Relaxed structures from a DFT study of cyclo[C(CH)CHCHCHCH] adsorbed on Rh(111)

They can include metastable forms and reference structures, such as a clean host or a free molecule. Learned potentials proposed many of the starting structures, and made any amorphous part.

A slab (C6H5Rh64), relaxed in rev-vdW-DF2 with the first 32 atoms held:
75
Lattice="10.7803 0 0 -5.3901 9.336 0 0 0 22.5" pbc="T T F"
Rh 0 1.556 6
Rh 2.695 1.556 6
Rh 5.39 1.556 6
Rh 8.085 1.556 6
Rh -1.347 3.89 6
Rh 1.347 3.89 6
Rh 4.043 3.89 6
Rh 6.738 3.89 6
Rh -2.695 6.224 6
Rh 0 6.224 6
Rh 2.695 6.224 6
Rh 5.39 6.224 6
Rh -4.043 8.558 6
Rh -1.348 8.558 6
Rh 1.348 8.558 6
Rh 4.043 8.558 6
Rh 1.347 0.778 8.2
Rh 4.043 0.778 8.2
Rh 6.738 0.778 8.2
Rh 9.433 0.778 8.2
Rh 0 3.112 8.2
Rh 2.695 3.112 8.2
Rh 5.39 3.112 8.2
Rh 8.085 3.112 8.2
Rh -1.347 5.446 8.2
Rh 1.347 5.446 8.2
Rh 4.043 5.446 8.2
Rh 6.738 5.446 8.2
Rh -2.695 7.78 8.2
Rh 0 7.78 8.2
Rh 2.695 7.78 8.2
Rh 5.39 7.78 8.2
Rh -0.007 0.021 10.376
Rh 2.692 0.008 10.367
Rh 5.389 0.013 10.373
Rh 8.078 0.014 10.361
Rh -1.348 2.345 10.371
Rh 1.33 2.33 10.384
Rh 4.046 2.328 10.383
Rh 6.732 2.341 10.366
Rh -2.69 4.658 10.386
Rh -0.021 4.66 10.383
Rh 2.683 4.657 10.364
Rh 5.393 4.657 10.364
Rh -1.356 7.004 10.366
Rh 1.334 7.008 10.359
Rh 4.036 7.01 10.359
Rh 6.734 7.004 10.366
Rh 8.112 1.514 12.535
Rh 2.694 1.553 12.544
Rh 1.354 3.907 12.521
Rh 3.996 3.912 12.519
Rh -0.011 6.244 12.523
Rh 2.679 6.225 12.525
Rh 5.374 6.236 12.526
Rh -2.714 6.256 12.525
Rh 1.334 8.536 12.52
Rh 4.039 8.516 12.507
Rh -4.041 8.561 12.531
Rh -1.345 8.588 12.536
Rh 6.655 3.924 12.589
Rh -0.002 1.534 12.667
Rh 5.417 1.57 12.715
Rh -1.33 3.921 12.695
C 6.297 2.664 14.201
C 7.729 2.511 14.503
C 8.573 1.328 14.596
C -0.788 1.758 14.678
C 8.623 3.692 14.67
C -0.807 3.225 14.757
H 8.223 0.364 14.971
H 5.617 3.047 14.977
H -2.528 4.64 15.064
H 0.018 3.801 15.176
H -0.069 1.187 15.275

A slab (C6H5Rh64), relaxed in rev-vdW-DF2 with the first 32 atoms held:
75
Lattice="10.7803 0 0 -5.3901 9.336 0 0 0 22.5" pbc="T T F"
Rh 0 1.556 6
Rh 2.695 1.556 6
Rh 5.39 1.556 6
Rh 8.085 1.556 6
Rh -1.347 3.89 6
Rh 1.347 3.89 6
Rh 4.043 3.89 6
Rh 6.738 3.89 6
Rh -2.695 6.224 6
Rh 0 6.224 6
Rh 2.695 6.224 6
Rh 5.39 6.224 6
Rh -4.043 8.558 6
Rh -1.348 8.558 6
Rh 1.348 8.558 6
Rh 4.043 8.558 6
Rh 1.347 0.778 8.2
Rh 4.043 0.778 8.2
Rh 6.738 0.778 8.2
Rh 9.433 0.778 8.2
Rh 0 3.112 8.2
Rh 2.695 3.112 8.2
Rh 5.39 3.112 8.2
Rh 8.085 3.112 8.2
Rh -1.347 5.446 8.2
Rh 1.347 5.446 8.2
Rh 4.043 5.446 8.2
Rh 6.738 5.446 8.2
Rh -2.695 7.78 8.2
Rh 0 7.78 8.2
Rh 2.695 7.78 8.2
Rh 5.39 7.78 8.2
Rh -1.351 7.005 10.346
Rh 5.38 0.012 10.359
Rh 8.091 0.019 10.363
Rh 1.337 2.333 10.367
Rh 4.034 2.339 10.368
Rh -1.351 2.359 10.402
Rh 6.736 2.35 10.37
Rh -0.026 4.66 10.388
Rh 2.686 4.669 10.368
Rh 5.4 4.67 10.384
Rh 8.077 4.667 10.367
Rh 1.338 7.003 10.364
Rh 4.048 7.009 10.36
Rh 6.731 7.006 10.368
Rh -5.384 9.334 10.383
Rh -2.71 9.329 10.376
Rh 0.008 1.546 12.55
Rh 2.667 1.531 12.539
Rh 8.072 1.546 12.523
Rh 5.375 1.567 12.524
Rh 1.345 3.875 12.533
Rh 4.004 3.888 12.531
Rh -2.629 6.238 12.529
Rh 0.041 6.247 12.505
Rh 2.679 6.23 12.527
Rh -1.33 8.589 12.512
Rh 1.341 8.577 12.525
Rh 4.004 8.582 12.521
Rh 6.698 3.909 12.597
Rh 5.316 6.249 12.598
Rh -4.055 8.497 12.738
Rh -1.358 3.893 12.756
C 6.296 7.051 14.197
C 7.3 6.004 14.49
C 7.005 4.537 14.591
C -2.044 6.16 14.614
C 8.295 3.857 14.767
C -1.431 4.828 14.768
H -1.552 7.082 14.931
H 5.671 7.463 15.005
H 6.111 4.195 15.124
H 8.381 2.862 15.201
H -0.461 4.678 15.245

A slab (C6H5Rh64), relaxed in rev-vdW-DF2 with the first 32 atoms held:
75
Lattice="10.7803 0 0 -5.3901 9.336 0 0 0 22.5" pbc="T T F"
Rh 0 1.556 6
Rh 2.695 1.556 6
Rh 5.39 1.556 6
Rh 8.085 1.556 6
Rh -1.347 3.89 6
Rh 1.347 3.89 6
Rh 4.043 3.89 6
Rh 6.738 3.89 6
Rh -2.695 6.224 6
Rh 0 6.224 6
Rh 2.695 6.224 6
Rh 5.39 6.224 6
Rh -4.043 8.558 6
Rh -1.348 8.558 6
Rh 1.348 8.558 6
Rh 4.043 8.558 6
Rh 1.347 0.778 8.2
Rh 4.043 0.778 8.2
Rh 6.738 0.778 8.2
Rh 9.433 0.778 8.2
Rh 0 3.112 8.2
Rh 2.695 3.112 8.2
Rh 5.39 3.112 8.2
Rh 8.085 3.112 8.2
Rh -1.347 5.446 8.2
Rh 1.347 5.446 8.2
Rh 4.043 5.446 8.2
Rh 6.738 5.446 8.2
Rh -2.695 7.78 8.2
Rh 0 7.78 8.2
Rh 2.695 7.78 8.2
Rh 5.39 7.78 8.2
Rh 2.695 0.021 10.387
Rh 5.38 0.02 10.386
Rh 8.076 0.008 10.36
Rh 10.779 0 10.358
Rh 1.358 2.327 10.38
Rh 4.038 2.337 10.379
Rh 6.72 2.336 10.376
Rh 9.423 2.332 10.366
Rh 0.001 4.661 10.358
Rh 2.699 4.659 10.36
Rh 5.385 4.653 10.386
Rh 8.074 4.661 10.368
Rh -1.359 7.014 10.37
Rh 1.34 7.004 10.359
Rh 4.039 6.995 10.363
Rh 6.732 7.001 10.361
Rh -0.026 1.546 12.522
Rh 8.109 1.532 12.545
Rh -1.349 3.896 12.52
Rh 1.301 3.907 12.517
Rh -2.709 6.216 12.531
Rh -0.01 6.219 12.523
Rh 2.68 6.233 12.523
Rh 5.38 6.243 12.533
Rh -4.068 8.548 12.523
Rh -1.356 8.521 12.52
Rh 1.362 8.521 12.523
Rh 4.034 8.551 12.525
Rh 4.01 3.921 12.56
Rh 6.754 3.932 12.638
Rh 2.645 1.548 12.715
Rh 5.399 1.513 12.701
C 6.51 2.704 14.179
C 5.156 2.436 14.614
C 4.011 3.381 14.589
C 2.806 2.543 14.716
C 4.647 1.083 14.757
C 3.183 1.16 14.796
H 7.35 2.275 14.758
H 5.219 0.235 15.137
H 1.854 2.931 15.081
H 4.087 4.335 15.122
H 2.56 0.371 15.219
